Relaxed structures: Fm-3m PbS(100) on P4/nmm LaCuOSe(100)

2 cells of PbS(100) on 1 of LaCuOSe(100), with [011] along [010]; the film is strained by +4.1% and −3.8% in the plane and +0.1% along its normal. The learned potential PET-MAD placed the film on the substrate, for up to three pairs of terminations. DFT then relaxed up to 6 Å on each side of the interface, with the rest of the substrate held and the rest of the film rigid, and the same atoms of each slab alone.

The strained slab of Fm-3m PbS(100) alone (16 Pb and 16 S atoms), relaxed in r2SCAN+rVV10:
32
Lattice="4.0426 0 0 0 8.7482 0 0 0 34.56" pbc="T T F"
S 2.012 1.944 6.941
Pb 4.035 3.926 6.896
S 2.013 6.32 6.943
Pb 4.034 8.301 6.896
Pb 2.009 1.853 9.721
S 4.031 4.061 9.677
Pb 2.009 6.226 9.722
S 4.032 8.435 9.675
S 2.008 1.848 12.818
Pb 4.029 4.035 12.818
S 2.008 6.222 12.818
Pb 4.029 8.409 12.818
Pb 2.008 1.848 15.794
S 4.029 4.035 15.794
Pb 2.008 6.222 15.794
S 4.029 8.409 15.794
S 2.008 1.848 18.77
Pb 4.029 4.035 18.77
S 2.008 6.222 18.77
Pb 4.029 8.409 18.77
Pb 2.008 1.848 21.746
S 4.029 4.035 21.746
Pb 2.008 6.222 21.746
S 4.029 8.409 21.746
Pb 4.032 4.035 24.85
Pb 4.032 8.409 24.85
S 2.012 1.845 24.893
S 2.012 6.219 24.893
S 4.027 4.032 27.622
S 4.027 8.406 27.622
Pb 2.008 1.847 27.664
Pb 2.008 6.222 27.664
